Relaxed crystal structures

Lu5Ni2In4 (Pbam), relaxed in r2SCAN:
{"group": "Pbam", "cell": {"a": 7.782, "b": 17.539, "c": 3.511}, "sites": [["Lu", "2a", 0, 0, 0], ["Lu", "4g", 0.1176, 0.4122, 0], ["Lu", "4g", 0.248, 0.2214, 0], ["Ni", "4h", 0.0292, 0.3041, 0.5], ["In", "4h", 0.0726, 0.8481, 0.5], ["In", "4h", 0.205, 0.5686, 0.5]]}

LuNi2 (Fd-3m), relaxed in r2SCAN:
{"group": "Fd-3m", "origin": 2, "cell": {"a": 7.002}, "sites": [["Lu", "8b", 0.375, 0.375, 0.375], ["Ni", "16c", 0, 0, 0]]}

Lu13Ni6 (Im-3), relaxed in r2SCAN:
{"group": "Im-3", "cell": {"a": 9.557}, "sites": [["Lu", "24g", 0, 0.1862, 0.3076], ["Lu", "2a", 0, 0, 0], ["Ni", "12e", 0.1227, 0, 0.5]]}

Lu6Ni2Ga (Immm), relaxed in r2SCAN:
{"group": "Immm", "cell": {"a": 9.071, "b": 9.246, "c": 9.605}, "sites": [["Lu", "8n", 0.2815, 0.1809, 0], ["Lu", "8m", 0.3034, 0, 0.3265], ["Lu", "8l", 0, 0.1982, 0.2372], ["Ni", "4j", 0.5, 0, 0.1213], ["Ni", "4g", 0, 0.3502, 0], ["Ga", "2c", 0.5, 0.5, 0], ["Ga", "2a", 0, 0, 0]]}

Lu12Ni5Ga2 (Imm2), relaxed in r2SCAN:
{"group": "Imm2", "cell": {"a": 9.41, "b": 9.403, "c": 9.439}, "sites": [["Lu", "4d", 0, 0.1933, 0.297], ["Lu", "4d", 0, 0.1919, 0.6974], ["Lu", "4c", 0.287, 0, 0.1779], ["Lu", "4c", 0.2948, 0, 0.8072], ["Lu", "8e", 0.1928, 0.2958, 0.0009], ["Ni", "4c", 0.1209, 0, 0.4973], ["Ni", "4d", 0, 0.3788, 0.4958], ["Ga", "2b", 0.5, 0, 0.3794], ["Ni", "2b", 0.5, 0, 0.6311], ["Ga", "2a", 0, 0, -0.0031]]}

Lu12Ni5Al2 (Imm2), relaxed in r2SCAN:
{"group": "Imm2", "cell": {"a": 9.445, "b": 9.462, "c": 9.452}, "sites": [["Lu", "4d", 0, 0.1936, 0.298], ["Lu", "4d", 0, 0.1922, 0.6986], ["Lu", "4c", 0.285, 0, 0.1776], ["Lu", "4c", 0.2967, 0, 0.8071], ["Lu", "8e", 0.1953, 0.2939, 0.0019], ["Ni", "4c", 0.121, 0, 0.4956], ["Ni", "4d", 0, 0.3792, 0.4977], ["Al", "2b", 0.5, 0, 0.3828], ["Ni", "2b", 0.5, 0, 0.6298], ["Al", "2a", 0, 0, -0.0044]]}

Lu12Ni5Zn2 (Imm2), relaxed in r2SCAN:
{"group": "Imm2", "cell": {"a": 9.343, "b": 9.463, "c": 9.399}, "sites": [["Lu", "4d", 0, 0.1928, 0.2865], ["Lu", "4d", 0, 0.1905, 0.6861], ["Lu", "4c", 0.2844, 0, 0.1651], ["Lu", "4c", 0.2964, 0, 0.797], ["Lu", "8e", 0.1904, 0.2951, -0.0113], ["Ni", "4c", 0.1228, 0, 0.4842], ["Ni", "4d", 0, 0.3786, 0.4871], ["Zn", "2b", 0.5, 0, 0.3615], ["Ni", "2b", 0.5, 0, 0.6147], ["Zn", "2a", 0, 0, -0.0138]]}

Lu13Ni5 (Immm), relaxed in r2SCAN:
{"group": "Immm", "cell": {"a": 9.081, "b": 9.13, "c": 10.041}, "sites": [["Lu", "8n", 0.2775, 0.1781, 0], ["Lu", "8m", 0.3146, 0, 0.3214], ["Lu", "8l", 0, 0.1876, 0.2211], ["Ni", "4j", 0.5, 0, 0.1165], ["Ni", "4g", 0, 0.3515, 0], ["Lu", "2c", 0.5, 0.5, 0], ["Ni", "2a", 0, 0, 0]]}

Lu6MgNi2 (Immm), relaxed in r2SCAN:
{"group": "Immm", "cell": {"a": 9.109, "b": 9.38, "c": 9.867}, "sites": [["Lu", "8n", 0.2882, 0.1847, 0], ["Lu", "8m", 0.3053, 0, 0.3205], ["Lu", "8l", 0, 0.204, 0.2349], ["Ni", "4j", 0.5, 0, 0.1192], ["Ni", "4g", 0, 0.35, 0], ["Mg", "2c", 0.5, 0.5, 0], ["Mg", "2a", 0, 0, 0]]}

Lu6NiPdSn (Immm), relaxed in r2SCAN:
{"group": "Immm", "cell": {"a": 9.196, "b": 9.406, "c": 9.978}, "sites": [["Lu", "8n", 0.2955, 0.1803, 0], ["Lu", "8m", 0.3053, 0, 0.319], ["Lu", "8l", 0, 0.2029, 0.2396], ["Ni", "4j", 0.5, 0, 0.1255], ["Pd", "4g", 0, 0.3453, 0], ["Sn", "2c", 0.5, 0.5, 0], ["Sn", "2a", 0, 0, 0]]}

Lu4Y2MgNi2 (Immm), relaxed in r2SCAN:
{"group": "Immm", "cell": {"a": 9.265, "b": 9.502, "c": 9.906}, "sites": [["Lu", "8n", 0.2865, 0.1818, 0], ["Lu", "8m", 0.3069, 0, 0.3234], ["Y", "8l", 0, 0.2051, 0.2358], ["Ni", "4j", 0.5, 0, 0.1168], ["Ni", "4g", 0, 0.3538, 0], ["Mg", "2c", 0.5, 0.5, 0], ["Mg", "2a", 0, 0, 0]]}

Lu6Ni2In (Immm), relaxed in r2SCAN:
{"group": "Immm", "cell": {"a": 9.156, "b": 9.374, "c": 9.765}, "sites": [["Lu", "8n", 0.2895, 0.1845, 0], ["Lu", "8m", 0.3034, 0, 0.3246], ["Lu", "8l", 0, 0.208, 0.2342], ["Ni", "4j", 0.5, 0, 0.1226], ["Ni", "4g", 0, 0.3553, 0], ["In", "2c", 0.5, 0.5, 0], ["In", "2a", 0, 0, 0]]}
